Relaxed structures: ScOBr on SnS2

In the stack, the two sheets are strained by up to about 3% to share a cell.

The stack (Br20O20S24Sc20Sn12), relaxed in r2SCAN+rVV10:
96
Lattice="7.2077 0 0 0 19.3755 0 0 0 26.2153" pbc="T T F"
S 3.603 2.151 7.001
S 7.207 2.151 7.001
S 1.803 5.379 7.001
S 5.407 5.379 7.001
S 3.603 8.613 7.001
S 7.207 8.613 7.001
S 1.802 11.84 7.004
S 5.406 11.84 7.004
S 0 15.07 7.005
S 3.603 15.07 7.005
S 1.802 18.296 7.004
S 5.406 18.296 7.004
Sn 0 0.001 8.466
Sn 3.604 0.001 8.466
Sn 1.802 3.23 8.466
Sn 5.406 3.23 8.466
Sn 0 6.457 8.463
Sn 3.604 6.457 8.463
Sn 1.802 9.688 8.466
Sn 5.406 9.688 8.466
Sn 0 12.917 8.468
Sn 3.604 12.917 8.468
Sn 1.802 16.147 8.47
Sn 5.406 16.147 8.47
S 1.8 1.083 9.926
S 5.403 1.083 9.926
S 0.003 4.307 9.932
S 3.607 4.307 9.932
S 1.799 7.532 9.92
S 5.402 7.532 9.92
S 0.002 10.762 9.935
S 3.606 10.762 9.935
S 1.801 13.993 9.933
S 5.404 13.993 9.933
S 0.001 17.225 9.938
S 3.605 17.225 9.938
Br 2.115 0.163 13.408
Br 5.719 0.163 13.408
Br 2.108 4.044 13.399
Br 5.712 4.044 13.399
Br 2.116 7.925 13.414
Br 5.72 7.925 13.414
Br 2.11 11.796 13.398
Br 5.714 11.796 13.398
Br 2.111 15.672 13.399
Br 5.715 15.672 13.399
Sc 0.309 0.17 15.368
Sc 3.913 0.17 15.368
Sc 0.31 4.045 15.365
Sc 3.913 4.045 15.365
Sc 0.309 7.92 15.37
Sc 3.913 7.92 15.37
Sc 0.309 11.796 15.365
Sc 3.913 11.796 15.365
Sc 0.309 15.671 15.365
Sc 3.913 15.671 15.365
O 0.31 2.108 16.051
O 3.914 2.108 16.051
O 0.311 5.982 16.051
O 3.915 5.982 16.051
O 0.311 9.859 16.051
O 3.915 9.859 16.051
O 0.31 13.733 16.051
O 3.914 13.733 16.051
O 0.311 17.607 16.052
O 3.915 17.607 16.051
O 2.112 0.17 16.568
O 5.716 0.17 16.568
O 2.113 4.045 16.567
O 5.716 4.045 16.567
O 2.113 7.92 16.57
O 5.717 7.92 16.57
O 2.113 11.796 16.566
O 5.716 11.796 16.566
O 2.113 15.67 16.567
O 5.717 15.67 16.567
Sc 2.111 2.108 17.252
Sc 5.715 2.107 17.252
Sc 2.111 5.983 17.252
Sc 5.715 5.983 17.252
Sc 2.112 9.858 17.252
Sc 5.715 9.858 17.252
Sc 2.112 13.733 17.252
Sc 5.715 13.733 17.252
Sc 2.111 17.607 17.252
Sc 5.715 17.607 17.252
Br 0.309 2.107 19.214
Br 3.913 2.107 19.214
Br 0.309 5.982 19.214
Br 3.913 5.982 19.214
Br 0.31 9.858 19.214
Br 3.914 9.858 19.214
Br 0.31 13.733 19.214
Br 3.914 13.733 19.214
Br 0.31 17.608 19.214
Br 3.914 17.608 19.214
